Relaxed structures from a DFT study of Mo on Al's site in YAl3N4 (Cm)

They can include metastable forms and reference structures, such as a clean host or a free molecule. Learned potentials proposed many of the starting structures, and made any amorphous part.

A periodic cell (Al26MoN36Y9, charge -1, atomic moments summing to 1.6 μB), relaxed in r2SCAN:
72
Lattice="0 -9.8123 0 9.1326 0 5.0285 -8.6343 -4.9061 5.0669" pbc="T T T"
N 0.108 -8.189 1.324
N 0.108 -1.633 1.324
N 0.128 -4.91 1.386
Al 1.839 -8.219 2.058
Al 1.839 -4.909 2.09
Al 1.838 -1.599 2.058
Al -1.339 -8.169 2.469
Al -1.358 -4.91 2.476
Al -1.338 -1.652 2.469
Mo 4.888 -9.816 2.801
N -1.19 -9.816 3.418
N 4.747 -4.91 3.371
N 4.755 -7.899 3.489
N -1.226 -6.545 3.467
N -1.228 -3.275 3.469
N 4.752 -1.922 3.493
N 1.278 -8.175 3.93
N 1.276 -1.638 3.929
N -4.618 -9.813 3.977
N -4.675 -6.53 3.956
N 1.3 -4.907 3.963
N -4.672 -3.281 3.956
Al 0.413 -9.813 4.446
Al 6.345 -4.907 4.421
Al -5.523 -11.441 4.468
Al -5.524 -8.186 4.468
Al 6.303 -8.104 4.533
Al 0.41 -6.549 4.47
Al -5.59 -4.906 4.501
Al 0.41 -3.265 4.471
Al 6.302 -1.712 4.535
Y 3.231 -11.398 5.015
Y -2.669 -9.813 5.015
Y 9.037 -9.816 4.998
Y 3.233 -8.229 5.012
Y 3.267 -4.906 5.004
Y -8.593 -11.439 5.081
Y -8.595 -8.196 5.08
Y -2.756 -6.516 5.06
Y -2.755 -3.299 5.064
N -2.539 -11.447 6.364
N -2.54 -8.179 6.364
N 3.359 -6.546 6.36
N -5.959 -4.909 6.433
N -2.361 -4.909 6.372
N 3.36 -3.27 6.362
N -5.842 -11.438 6.491
N 0.105 -9.813 6.501
N 3.327 -9.813 6.454
N -5.841 -8.192 6.491
N 6.031 -8.165 6.535
N 0.162 -6.572 6.504
N 6.021 -4.908 6.49
N 0.163 -3.243 6.504
N 6.031 -1.651 6.535
Al -0.843 -11.451 7.133
Al 5.044 -9.813 7.114
Al -0.844 -8.175 7.132
Al 5.039 -6.537 7.124
Al -0.697 -4.907 7.098
Al 5.042 -3.279 7.124
Al -4.06 -11.38 7.439
Al -4.061 -8.251 7.44
Al 1.851 -9.814 7.504
Al 1.902 -6.56 7.483
Al 1.902 -3.257 7.483
N 2 -11.449 8.484
N 1.999 -8.18 8.484
N 1.932 -4.908 8.463
N -1.579 -4.907 8.949
N -1.367 -11.434 9.014
N -1.368 -8.192 9.012

A periodic cell (Al26MoN36Y9, charge -1, atomic moments summing to 3.2 μB), relaxed in r2SCAN:
72
Lattice="0 -9.8123 0 9.1326 0 5.0285 -8.6343 -4.9061 5.0669" pbc="T T T"
Y 0.091 -0.003 0.054
N 0.095 -8.13 1.348
N 0.097 -1.689 1.348
N 0.137 -4.911 1.379
Al 1.805 -8.169 2.082
Al 1.845 -4.909 2.103
Al 1.808 -1.644 2.08
Mo 4.397 -9.827 2.526
Al -1.357 -8.157 2.468
Al -1.358 -4.91 2.474
Al -1.355 -1.659 2.47
N -1.201 -9.814 3.418
N 4.74 -4.909 3.42
N 4.811 -7.99 3.481
N -1.25 -6.534 3.477
N -1.247 -3.285 3.476
N 4.812 -1.836 3.491
N 1.25 -8.159 3.949
N 1.247 -1.655 3.947
N -4.632 -9.813 3.958
N 7.264 -9.815 4.007
N -4.641 -6.537 3.952
N 1.289 -4.908 3.973
N -4.642 -3.279 3.956
Al -5.559 -4.908 4.418
Al 6.351 -4.908 4.446
Al -5.513 -11.453 4.469
Al 0.402 -9.813 4.455
Al -5.513 -8.175 4.468
Al 6.394 -8.15 4.489
Al 0.381 -6.537 4.485
Al 0.383 -3.279 4.484
Al 6.396 -1.668 4.495
Y -2.691 -9.811 5.011
Y 3.222 -8.194 4.973
Y 3.246 -4.91 5.03
Y 3.216 -1.623 4.974
Y -2.731 -13.116 5.119
Y -8.592 -11.43 5.06
Y -8.59 -8.204 5.061
Y -2.736 -6.508 5.125
N -6.1 -4.904 6.337
N -2.533 -11.419 6.375
N 3.367 -9.815 6.363
N -2.534 -8.207 6.378
N 3.365 -6.557 6.36
N 3.367 -3.261 6.36
N -5.823 -11.443 6.521
N 0.131 -9.812 6.5
N -5.824 -8.187 6.521
N 6.032 -8.173 6.512
N 0.125 -6.559 6.516
N -2.446 -4.903 6.47
N 6.024 -4.908 6.487
N 0.127 -3.255 6.515
N 6.033 -1.643 6.516
Al -0.836 -11.437 7.132
Al 5.059 -9.814 7.108
Al -0.838 -8.189 7.134
Al 5.058 -6.549 7.117
Al 5.058 -3.267 7.119
Al -0.77 -4.906 7.195
Al -4.02 -11.398 7.484
Al 1.901 -9.814 7.473
Al -4.023 -8.233 7.483
Al 1.888 -6.557 7.461
Al 1.888 -3.257 7.462
N 1.968 -4.907 8.411
N 2.02 -11.446 8.466
N 2.02 -8.181 8.465
N -1.362 -11.423 9.008
N -1.362 -8.204 9.012

A periodic cell (Al26MoN36Y9, charge -3), relaxed in r2SCAN:
72
Lattice="0 -9.8123 0 9.1326 0 5.0285 -8.6343 -4.9061 5.0669" pbc="T T T"
N 0.111 -8.112 1.407
N 0.105 -4.902 1.413
N 0.108 -1.696 1.403
Al 1.833 -4.898 2.115
Al 1.835 -1.665 2.142
Al 1.835 -8.13 2.151
Al -1.35 -8.145 2.522
Al -1.39 -4.902 2.519
Al -1.35 -1.661 2.521
N 4.762 -4.901 3.42
N -1.214 -9.81 3.461
N 4.895 -8.025 3.526
N -1.297 -6.511 3.539
N -1.294 -3.294 3.539
N 4.895 -1.77 3.516
N -4.637 -9.805 3.937
N -4.646 -6.567 3.879
N -4.65 -3.238 3.881
N 1.171 -11.48 4.008
N 1.165 -8.128 4.016
N 1.27 -4.898 3.997
N 7.373 -9.805 4.068
Al -5.513 -4.901 4.329
Al -5.51 -11.437 4.45
Al -5.509 -8.174 4.448
Al 0.374 -9.806 4.505
Al 6.427 -8.183 4.498
Al 0.339 -6.517 4.545
Al 6.368 -4.9 4.46
Al 0.341 -3.28 4.544
Al 6.426 -1.616 4.494
Y 3.238 -8.237 4.859
Y 3.239 -1.568 4.851
Y -2.718 -9.807 5.033
Y 3.253 -4.898 5.021
Y -8.563 -11.423 5.09
Y -8.565 -8.196 5.086
Y -2.814 -13.143 5.201
Y -2.814 -6.46 5.204
Y -8.422 -4.902 5.164
N -6.227 -4.905 6.151
N 3.385 -9.81 6.333
N 3.372 -6.594 6.295
N 3.375 -3.2 6.296
N -2.521 -11.412 6.395
N -2.52 -8.198 6.394
N -5.831 -11.391 6.514
N 0.127 -9.806 6.529
N -5.826 -8.216 6.519
N 6.074 -8.179 6.538
N -2.407 -4.895 6.547
N 6.015 -4.9 6.484
N 6.073 -1.622 6.538
N 0.137 -6.552 6.552
N 0.139 -3.244 6.55
Al 5.076 -9.808 7.093
Al 5.064 -6.582 7.082
Al 5.065 -3.219 7.081
Al -0.828 -11.437 7.158
Al -0.828 -8.173 7.156
Mo -4.609 -4.894 7.222
Al -0.764 -4.897 7.257
Al 1.915 -9.808 7.448
Al 1.91 -6.566 7.43
Al 1.913 -3.233 7.43
Al -3.987 -11.45 7.536
Al -3.985 -8.168 7.535
N 2.005 -4.9 8.342
N 2.024 -11.431 8.461
N 2.023 -8.183 8.46
N -1.328 -11.408 9.035
N -1.332 -8.201 9.033

A periodic cell (Al26MoN36Y9, charge -3, atomic moments summing to 1.5 μB), relaxed in r2SCAN:
72
Lattice="0 -9.8123 0 9.1326 0 5.0285 -8.6343 -4.9061 5.0669" pbc="T T T"
N 0.129 -8.14 1.417
N 0.105 -4.902 1.408
N 0.067 -1.711 1.393
Al 1.829 -4.897 2.114
Al 1.786 -1.652 2.119
Al 1.871 -8.184 2.157
Mo 4.116 -9.705 2.271
Al -1.342 -8.153 2.521
Al -1.393 -4.903 2.507
Al -1.382 -1.666 2.509
N 4.761 -4.927 3.407
N -1.221 -9.819 3.458
N 4.933 -8.048 3.502
N -1.297 -6.515 3.528
N -1.298 -3.298 3.521
N 4.834 -1.784 3.503
N -4.641 -9.792 3.94
N -4.633 -6.556 3.892
N -4.665 -3.232 3.881
N 1.175 -11.475 3.987
N 1.152 -8.128 4.026
N 1.268 -4.895 3.993
N 7.37 -0.01 4.07
Al -5.511 -11.43 4.448
Al -5.511 -4.893 4.369
Al 0.37 -9.805 4.502
Al -5.51 -8.156 4.46
Al 6.455 -8.185 4.503
Al 0.336 -6.515 4.54
Al 6.367 -4.916 4.452
Al 0.337 -3.275 4.53
Al 6.395 -1.625 4.475
Y 3.234 -8.238 4.84
Y 3.214 -1.572 4.894
Y -2.72 -9.793 5.035
Y 3.255 -4.902 5.015
Y -8.536 -11.447 5.107
Y -8.597 -8.202 5.072
Y -2.815 -13.131 5.186
Y -2.797 -6.424 5.198
Y -8.415 -4.913 5.164
N -6.195 -4.99 6.185
N 3.374 -9.791 6.335
N 3.377 -6.597 6.292
N 3.37 -3.218 6.301
N -2.509 -11.399 6.393
N -2.525 -8.174 6.388
N -5.843 -11.392 6.502
N 0.129 -9.801 6.531
N -5.819 -8.192 6.541
N 6.079 -8.177 6.536
N 6.014 -4.9 6.475
N 0.159 -3.235 6.543
N 6.04 -1.622 6.528
N 0.146 -6.547 6.553
N -2.383 -4.86 6.554
Al 5.065 -9.796 7.091
Al -0.828 -8.168 7.143
Al 5.063 -6.576 7.082
Al 5.053 -3.229 7.083
Al -0.817 -11.435 7.159
Al -0.74 -4.886 7.255
Al 1.918 -6.562 7.432
Al 1.917 -3.236 7.439
Al -3.997 -11.47 7.509
Al 1.912 -9.794 7.457
Al -3.984 -8.196 7.538
N 2.006 -4.901 8.349
N 2.026 -11.423 8.455
N 2.023 -8.17 8.472
N -1.305 -11.413 9.04
N -1.361 -8.203 9.011

A periodic cell (Al26MoN36Y9, charge -3, atomic moments summing to 3.1 μB), relaxed in r2SCAN:
72
Lattice="0 -9.8123 0 9.1326 0 5.0285 -8.6343 -4.9061 5.0669" pbc="T T T"
N 0.055 -8.087 1.381
N 0.113 -4.904 1.393
N 0.052 -1.725 1.378
Al 1.784 -8.161 2.094
Al 1.829 -4.901 2.106
Al 1.78 -1.645 2.091
Al -1.383 -8.139 2.502
Al -1.375 -4.902 2.5
Al -1.384 -1.667 2.502
N -1.215 -9.809 3.44
N 4.751 -4.902 3.388
N 4.85 -7.998 3.548
N -1.277 -6.512 3.516
N -1.276 -3.293 3.516
N 4.846 -1.802 3.545
N -4.668 -13.028 3.886
N -4.666 -6.584 3.886
N -4.634 -9.805 3.962
N 1.214 -8.144 3.966
N 1.277 -4.899 3.981
N 1.214 -1.653 3.962
N 7.363 -9.807 4.075
Al 6.353 -4.9 4.433
Al -5.511 -11.437 4.456
Al 0.383 -9.805 4.469
Al -5.51 -8.173 4.456
Al 6.417 -8.177 4.495
Al 0.358 -6.524 4.52
Al -5.46 -4.899 4.512
Al 0.359 -3.275 4.519
Al 6.414 -1.623 4.493
Y 3.228 -8.205 4.929
Y 3.226 -1.591 4.925
Y -2.704 -9.805 5.035
Y 3.257 -4.896 5.003
Y -8.583 -11.417 5.064
Y -8.586 -8.206 5.062
Y -8.426 -14.717 5.18
Y -2.806 -6.441 5.171
Y -2.805 -3.353 5.168
N 3.373 -6.561 6.31
N -6.298 -4.905 6.292
N 3.374 -3.232 6.309
N -2.529 -11.432 6.379
N 3.378 -9.805 6.359
N -2.529 -8.177 6.379
N -5.848 -11.423 6.522
N 0.122 -9.805 6.501
N -5.846 -8.19 6.524
N 6.042 -8.174 6.533
N 0.181 -6.562 6.541
N 6.018 -4.9 6.481
N 0.181 -3.234 6.539
N 6.04 -1.624 6.533
N -2.321 -4.896 6.561
Al -0.83 -11.45 7.134
Al 5.065 -9.806 7.115
Al -0.831 -8.16 7.134
Al 5.053 -6.565 7.101
Al 5.053 -3.233 7.1
Mo -4.344 -4.891 7.289
Al -0.69 -4.898 7.257
Al -4.008 -11.451 7.508
Al 1.901 -9.806 7.458
Al -4.007 -8.165 7.51
Al 1.94 -6.548 7.469
Al 1.94 -3.25 7.468
N 2.02 -4.898 8.399
N 2.023 -11.424 8.462
N 2.023 -8.187 8.462
N -1.347 -11.41 9.01
N -1.35 -8.199 9.008

A periodic cell (Al26MoN36Y9, charge -2, atomic moments summing to 0.8 μB), relaxed in r2SCAN:
72
Lattice="0 -9.8123 0 9.1326 0 5.0285 -8.6343 -4.9061 5.0669" pbc="T T T"
N 0.111 -8.123 1.398
N 0.122 -4.907 1.401
N 0.096 -1.699 1.388
Al 1.839 -4.903 2.122
Al 1.789 -1.684 2.147
Al 1.8 -8.129 2.17
Al -1.359 -8.15 2.505
Al -1.376 -4.904 2.51
Al -1.366 -1.66 2.501
N -1.206 -9.813 3.444
N 4.752 -4.897 3.437
N 4.867 -1.725 3.447
N 4.879 -8.063 3.46
N -1.289 -6.519 3.526
N -1.285 -3.289 3.524
N -4.645 -9.805 3.942
N -4.634 -6.557 3.902
N -4.638 -3.252 3.908
N 1.195 -11.479 4.001
N 1.179 -8.129 4.02
N 1.267 -4.899 3.994
N 7.369 -9.804 4.058
Al -5.516 -4.904 4.34
Al -5.507 -11.445 4.456
Al 0.379 -9.806 4.504
Al -5.509 -8.168 4.453
Al 6.42 -8.184 4.47
Al 0.343 -6.518 4.54
Al 6.358 -4.898 4.472
Al 0.348 -3.279 4.534
Al 6.413 -1.61 4.462
Y 3.244 -8.218 4.879
Y 3.246 -1.583 4.881
Y -2.714 -9.802 5.014
Y 3.238 -4.897 5.033
Y -8.582 -11.431 5.081
Y -8.59 -8.202 5.072
Y -2.778 -13.128 5.195
Y -2.782 -6.466 5.198
Y -8.435 -4.907 5.155
N -6.165 -4.926 6.212
N 3.372 -9.805 6.331
N 3.375 -6.586 6.313
N 3.378 -3.209 6.317
N -2.524 -11.395 6.391
N -2.525 -8.204 6.388
N -5.815 -11.424 6.542
N 0.13 -9.805 6.529
N -5.817 -8.191 6.543
N 6.057 -8.178 6.517
N 0.137 -6.552 6.547
N -2.403 -4.888 6.546
N 6.022 -4.9 6.489
N 0.141 -3.239 6.542
N 6.051 -1.622 6.516
Al 5.063 -9.806 7.09
Al -0.831 -8.177 7.149
Al 5.069 -6.573 7.092
Al 5.069 -3.229 7.094
Al -0.829 -11.428 7.153
Al -0.751 -4.895 7.248
Mo -4.543 -14.692 7.307
Al 1.906 -6.566 7.439
Al 1.908 -3.233 7.442
Al -3.982 -11.421 7.533
Al 1.913 -9.807 7.458
Al -3.984 -8.187 7.529
N 2.006 -4.9 8.361
N 2.023 -11.433 8.472
N 2.021 -8.178 8.47
N -1.351 -11.409 9.027
N -1.361 -8.195 9.022

A periodic cell (Al26MoN36Y9, charge -2, atomic moments summing to 2.3 μB), relaxed in r2SCAN:
72
Lattice="0 -9.8123 0 9.1326 0 5.0285 -8.6343 -4.9061 5.0669" pbc="T T T"
Y 0.177 -9.818 0.115
N 0.071 -8.094 1.374
N 0.108 -4.912 1.39
N 0.071 -1.732 1.371
Al 1.788 -8.167 2.098
Al 1.822 -4.91 2.104
Al 1.787 -1.654 2.094
Mo 4.344 -9.81 2.418
Al -1.382 -8.143 2.482
Al -1.379 -4.911 2.502
Al -1.381 -1.677 2.481
N -1.192 -9.817 3.404
N 4.84 -8.001 3.427
N 4.741 -4.91 3.406
N 4.837 -1.815 3.424
N -1.289 -6.529 3.52
N -1.286 -3.293 3.518
N -4.638 -9.815 3.943
N -4.656 -6.554 3.935
N -4.656 -3.268 3.938
N 1.232 -8.148 3.966
N 1.269 -4.907 3.977
N 1.229 -1.663 3.961
N 7.338 -9.814 4.065
Al 6.345 -4.907 4.444
Al -5.51 -11.452 4.461
Al 0.399 -9.812 4.46
Al -5.51 -8.178 4.459
Al 6.404 -8.173 4.46
Al 0.36 -6.537 4.511
Al -5.539 -4.909 4.466
Al 0.362 -3.278 4.51
Al 6.402 -1.642 4.459
Y 3.247 -8.214 4.919
Y 3.244 -1.601 4.91
Y -2.691 -9.812 4.98
Y 3.239 -4.902 5.019
Y -8.592 -11.424 5.056
Y -8.594 -8.213 5.054
Y -2.776 -13.166 5.193
Y -2.783 -6.457 5.196
N 3.36 -9.816 6.344
N 3.375 -6.569 6.327
N -6.214 -4.912 6.325
N 3.38 -3.238 6.328
N -2.527 -11.412 6.358
N -2.527 -8.213 6.358
N -5.832 -11.433 6.521
N 0.128 -9.813 6.499
N -5.832 -8.199 6.521
N 6.023 -8.171 6.506
N 0.167 -6.575 6.531
N 6.02 -4.908 6.485
N 0.169 -3.237 6.529
N 6.025 -1.643 6.508
N -2.324 -4.903 6.578
Al -0.831 -11.439 7.126
Al 5.05 -9.816 7.09
Al -0.832 -8.186 7.125
Al 5.053 -6.557 7.118
Al 5.056 -3.258 7.117
Al -0.675 -4.906 7.249
Al -4.014 -11.4 7.476
Al 1.901 -9.816 7.458
Al -4.014 -8.231 7.475
Al 1.92 -6.568 7.459
Al 1.923 -3.247 7.458
N 1.98 -4.908 8.394
N 2.027 -11.438 8.466
N 2.026 -8.192 8.464
N -1.365 -11.42 9
N -1.368 -8.205 8.999

A periodic cell (Al26MoN36Y9, atomic moments summing to 2.5 μB), relaxed in r2SCAN:
72
Lattice="0 -9.8123 0 9.1326 0 5.0285 -8.6343 -4.9061 5.0669" pbc="T T T"
N 0.132 -8.208 1.314
N 0.131 -1.595 1.315
N 0.147 -4.901 1.375
Al 1.85 -8.209 2.065
Al 1.851 -4.899 2.096
Al 1.849 -1.591 2.066
Al -1.317 -8.17 2.465
Al -1.347 -4.902 2.454
Al -1.317 -1.633 2.467
Mo 4.846 -9.808 2.728
N -1.207 -9.807 3.434
N -1.206 -6.537 3.439
N 4.753 -4.902 3.388
N -1.208 -3.268 3.442
N 4.744 -7.938 3.532
N 4.743 -1.867 3.536
N 6.978 -9.805 3.869
N 1.265 -8.167 3.931
N 1.262 -1.629 3.932
N -4.607 -9.804 3.986
N -4.665 -6.523 3.96
N 1.307 -4.898 3.966
N -4.667 -3.272 3.959
Al 6.352 -4.899 4.44
Al -5.516 -11.434 4.474
Al 0.4 -9.804 4.454
Al -5.516 -8.176 4.475
Al 6.316 -8.06 4.55
Al 0.41 -6.532 4.462
Al -5.568 -4.898 4.52
Al 0.409 -3.267 4.464
Al 6.315 -1.738 4.551
Y 3.184 -11.41 5.04
Y 8.987 -9.808 4.975
Y 3.187 -8.199 5.04
Y -2.734 -6.535 5.014
Y 3.265 -4.9 5.014
Y -2.737 -3.265 5.016
Y -8.574 -11.434 5.084
Y -2.672 -9.807 5.056
Y -8.575 -8.18 5.084
N -2.451 -4.901 6.329
N -2.547 -11.463 6.388
N 3.362 -9.805 6.435
N -2.548 -8.15 6.388
N 3.349 -6.529 6.38
N 3.349 -3.27 6.378
N -5.829 -11.438 6.509
N 0.106 -9.806 6.504
N -5.829 -8.173 6.51
N 6.042 -8.157 6.53
N 0.133 -6.543 6.516
N -5.854 -4.9 6.5
N 6.02 -4.899 6.489
N 0.135 -3.256 6.518
N 6.043 -1.642 6.531
Al -0.843 -11.446 7.143
Al 5.066 -9.805 7.137
Al -0.843 -8.165 7.143
Al 5.04 -6.526 7.125
Al -0.766 -4.899 7.081
Al 5.041 -3.271 7.124
Al -4.058 -11.389 7.468
Al 1.873 -9.806 7.502
Al -4.058 -8.226 7.469
Al 1.892 -6.538 7.504
Al 1.893 -3.264 7.505
N 2.01 -11.438 8.478
N 2.01 -8.175 8.479
N 1.939 -4.901 8.508
N -1.362 -11.423 9.024
N -1.362 -8.185 9.023

A periodic cell (Al26MoN36Y9, charge +2, atomic moments summing to 0.9 μB), relaxed in r2SCAN:
72
Lattice="0 -9.8123 0 9.1326 0 5.0285 -8.6343 -4.9061 5.0669" pbc="T T T"
Y -0.011 -9.815 0.01
N 0.159 -8.174 1.337
N 0.144 -4.909 1.34
N 0.157 -1.645 1.338
Al 1.816 -8.109 2.125
Al 1.833 -4.907 2.093
Al 1.815 -1.706 2.124
Al -1.323 -8.179 2.45
Al -1.333 -4.909 2.443
Al -1.324 -1.639 2.451
N -1.181 -9.814 3.414
N 4.734 -8.111 3.398
N -1.211 -6.549 3.439
N 4.709 -4.908 3.427
N -1.212 -3.27 3.44
N 4.737 -1.703 3.399
N 7.169 -0.001 3.949
N -4.617 -9.813 3.966
N 1.307 -8.165 3.978
N -4.628 -6.54 3.966
N 1.278 -4.908 3.958
N -4.63 -3.276 3.966
N 1.305 -1.649 3.977
Al -5.521 -4.909 4.382
Al -5.521 -11.441 4.467
Al 0.416 -9.814 4.473
Al -5.52 -8.188 4.467
Al 6.374 -8.151 4.51
Al 0.404 -6.539 4.479
Al 6.325 -4.908 4.46
Al 0.403 -3.278 4.48
Al 6.373 -1.665 4.511
Y -2.668 -9.813 5.014
Y -2.698 -6.542 5.025
Y 3.201 -4.911 5.042
Y -2.7 -3.271 5.024
Y 3.232 -8.163 5.074
Y 3.23 -1.657 5.071
N -2.57 -11.458 6.369
N 3.352 -9.818 6.381
N -2.57 -8.168 6.368
N 3.361 -6.539 6.396
N 3.359 -3.281 6.394
N -5.82 -11.44 6.525
N 0.093 -9.813 6.506
N -5.82 -8.187 6.525
N 6.021 -8.178 6.484
N 0.1 -6.541 6.516
N -2.518 -4.907 6.468
N 6.029 -4.908 6.493
N 0.101 -3.275 6.516
N 6.022 -1.64 6.486
N -5.802 -4.909 6.579
Al -0.864 -11.446 7.131
Al 5.06 -9.815 7.129
Al -0.864 -8.181 7.131
Al 5.073 -6.535 7.119
Al 5.072 -3.281 7.118
Al -0.758 -4.908 7.176
Al -4.063 -11.374 7.445
Al -4.062 -8.253 7.445
Al 1.864 -9.815 7.486
Al 1.872 -6.559 7.493
Al 1.873 -3.258 7.494
Mo -4.054 -4.906 7.558
N 2.005 -11.445 8.473
N 2.005 -8.186 8.472
N 1.968 -4.91 8.474
N -1.427 -11.449 9.002
N -1.427 -8.178 9.002
Y 0.515 -11.44 10.082
Y 0.515 -8.189 10.081

A periodic cell (Al26MoN36Y9, charge +1, atomic moments summing to 1.8 μB), relaxed in r2SCAN:
72
Lattice="0 -9.8123 0 9.1326 0 5.0285 -8.6343 -4.9061 5.0669" pbc="T T T"
Y -0.022 -9.815 0.026
N 0.153 -8.173 1.344
N 0.152 -1.643 1.344
N 0.145 -4.908 1.352
Al 1.864 -8.175 2.071
Al 1.859 -4.907 2.073
Al 1.864 -1.638 2.071
Al -1.34 -8.179 2.447
Al -1.348 -4.908 2.443
Al -1.34 -1.636 2.448
N -1.213 -9.814 3.426
N 4.693 -8.162 3.434
N -1.235 -6.546 3.441
N 4.715 -4.907 3.419
N -1.236 -3.272 3.441
N 4.691 -1.649 3.435
N 1.289 -8.185 3.931
N 1.285 -4.907 3.945
N 1.287 -1.629 3.929
N -4.625 -9.813 3.966
N 7.133 -9.814 4.021
N -4.641 -6.534 3.973
N -4.643 -3.28 3.972
Al 0.399 -9.813 4.444
Al 0.409 -6.558 4.391
Al 0.408 -3.257 4.39
Al -5.511 -11.44 4.493
Al -5.511 -8.186 4.495
Al 6.284 -8.14 4.489
Al -5.538 -4.908 4.477
Al 6.32 -4.908 4.458
Al 6.284 -1.674 4.489
Y -2.701 -9.811 5.037
Y 3.197 -8.177 5.047
Y 3.219 -4.91 5.036
Y 3.194 -1.642 5.047
Y -8.626 -11.446 5.066
Y -8.627 -8.183 5.066
Y -2.716 -6.525 5.067
Y -2.719 -3.285 5.066
N -2.565 -11.455 6.385
N 3.359 -9.815 6.383
N -2.566 -8.167 6.386
N 3.384 -6.54 6.383
N 3.384 -3.279 6.382
N 0.175 -12.994 6.474
N -5.813 -11.445 6.518
N 0.109 -9.812 6.509
N -5.813 -8.181 6.519
N 6.027 -8.173 6.503
N 0.174 -6.632 6.477
N -5.795 -4.907 6.512
N -2.516 -4.905 6.491
N 6.036 -4.907 6.494
N 6.028 -1.642 6.503
Al -0.872 -11.401 7.141
Al 5.062 -9.814 7.124
Al -0.873 -8.223 7.142
Al 5.079 -6.537 7.13
Al 5.079 -3.278 7.13
Mo -0.672 -4.905 7.192
Al -4.053 -11.442 7.502
Al 1.89 -9.813 7.502
Al -4.054 -8.183 7.503
Al 1.946 -6.577 7.516
Al 1.946 -3.238 7.516
Al -4.066 -4.906 7.565
N 2.015 -11.438 8.493
N 2.014 -8.188 8.493
N 1.945 -4.907 8.45
N -1.426 -11.449 9.004
N -1.427 -8.178 9.005

A periodic cell (Al26MoN36Y9, charge -1), relaxed in r2SCAN:
72
Lattice="0 -9.8123 0 9.1326 0 5.0285 -8.6343 -4.9061 5.0669" pbc="T T T"
N 0.136 -8.194 1.305
N 0.153 -4.909 1.33
N 0.134 -1.619 1.305
Al 1.841 -8.2 2.05
Al 1.842 -1.611 2.049
Al 1.857 -4.907 2.07
Al -1.34 -8.182 2.433
Al -1.342 -4.908 2.425
Al -1.342 -1.633 2.431
Al 4.553 -9.815 2.544
N -1.226 -9.815 3.431
N -1.22 -6.539 3.404
N 4.691 -4.908 3.435
N -1.22 -3.276 3.401
N 4.63 -8.133 3.488
N 4.627 -1.683 3.489
N 1.266 -8.193 3.897
N 1.306 -4.905 3.937
N 1.267 -1.616 3.895
N -4.624 -9.812 3.981
N -4.577 -6.533 4.026
N -4.571 -3.281 4.028
N 6.998 -9.813 4.071
Al 0.386 -9.812 4.429
Al 0.403 -6.556 4.394
Al 0.404 -3.254 4.39
Al -5.485 -11.459 4.512
Al -5.487 -8.169 4.511
Al 6.249 -8.158 4.506
Al -5.505 -4.906 4.511
Al 6.306 -4.906 4.461
Al 6.248 -1.655 4.507
Y 3.134 -11.47 5.085
Y -2.703 -9.815 5.053
Y 3.135 -8.162 5.081
Y -2.616 -6.5 5.131
Y 3.225 -4.907 5.078
Y -2.607 -3.319 5.136
N 0.222 -12.921 6.399
N -2.576 -11.447 6.423
N 3.364 -9.814 6.397
N -2.576 -8.181 6.422
N 0.223 -6.698 6.406
N 3.391 -6.54 6.426
N 3.393 -3.279 6.429
N -5.821 -11.45 6.52
N 0.115 -9.811 6.525
N -5.823 -8.177 6.519
N 6.014 -8.163 6.539
N -5.805 -4.906 6.539
N 6.029 -4.909 6.501
N 6.013 -1.649 6.538
N -2.603 -4.913 6.558
Al -0.856 -11.416 7.139
Al 5.068 -9.812 7.136
Al -0.855 -8.205 7.14
Al 5.085 -6.543 7.175
Mo -0.583 -4.9 7.22
Al 5.087 -3.273 7.177
Al -4.077 -11.449 7.524
Al 1.905 -9.815 7.53
Al -4.077 -8.179 7.524
Al 1.893 -6.569 7.52
Al 1.89 -3.249 7.518
N 2.036 -4.909 8.449
N 2.042 -11.442 8.51
N 2.038 -8.188 8.509
N -1.448 -11.448 9.013
N -1.448 -8.176 9.013
Y 0.408 -4.907 9.989
Y 0.5 -11.458 10.073
Y 0.499 -8.169 10.076

A periodic cell (Al26MoN36Y9, charge -1, atomic moments summing to 1.7 μB), relaxed in r2SCAN:
72
Lattice="0 -9.8123 0 9.1326 0 5.0285 -8.6343 -4.9061 5.0669" pbc="T T T"
N 0.135 -8.212 1.281
N 0.174 -4.907 1.325
N 0.133 -1.603 1.282
Al 1.829 -8.196 2.055
Al 1.881 -4.906 2.064
Al 1.828 -1.616 2.055
Al -1.338 -8.189 2.42
Al -1.325 -4.91 2.418
Al -1.338 -1.628 2.42
Al 4.494 -9.814 2.566
N -1.231 -9.814 3.422
N -1.207 -6.557 3.364
N 4.73 -4.908 3.393
N -1.21 -3.262 3.367
N 4.619 -8.129 3.498
N 4.616 -1.686 3.499
N 1.245 -8.179 3.893
N 1.345 -4.904 3.92
N 1.243 -1.63 3.891
N -4.614 -9.812 3.978
N -4.583 -6.528 4.008
N -4.584 -3.285 4.005
N 7.009 -9.813 4.093
Al 0.382 -9.811 4.418
Al 0.382 -6.506 4.433
Al 6.328 -4.906 4.444
Al 0.38 -3.307 4.434
Al -5.475 -11.457 4.508
Al -5.476 -8.169 4.508
Al 6.247 -8.168 4.508
Al -5.495 -4.907 4.523
Al 6.245 -1.645 4.509
Y 3.263 -4.909 5.036
Y 3.106 -11.479 5.08
Y -2.692 -9.813 5.055
Y 3.111 -8.154 5.079
Y -2.611 -6.462 5.083
Y -2.612 -3.352 5.083
N 0.256 -12.908 6.443
N -2.553 -11.482 6.393
N 3.358 -9.817 6.389
N -2.555 -8.144 6.392
N 0.253 -6.712 6.445
N 3.408 -6.526 6.411
N 3.411 -3.295 6.41
N -5.813 -11.456 6.509
N 0.116 -9.811 6.526
N -5.815 -8.169 6.509
N 6.011 -8.166 6.538
N -5.824 -4.906 6.549
N 6.045 -4.91 6.483
N 6.014 -1.647 6.538
N -2.685 -4.908 6.582
Mo -0.711 -4.901 6.969
Al -0.842 -11.422 7.137
Al 5.066 -9.813 7.127
Al -0.844 -8.2 7.137
Al 5.1 -6.54 7.16
Al 5.103 -3.276 7.158
Al -4.055 -11.463 7.504
Al 1.904 -9.816 7.528
Al -4.057 -8.164 7.504
Al 1.942 -6.566 7.519
Al 1.946 -3.252 7.519
N 2.051 -11.445 8.507
N 2.049 -8.185 8.506
N 2.029 -4.909 8.471
N -1.433 -11.458 9.007
N -1.435 -8.166 9.006
Y 0.397 -4.907 9.976
Y 0.513 -11.448 10.076
Y 0.51 -8.178 10.075
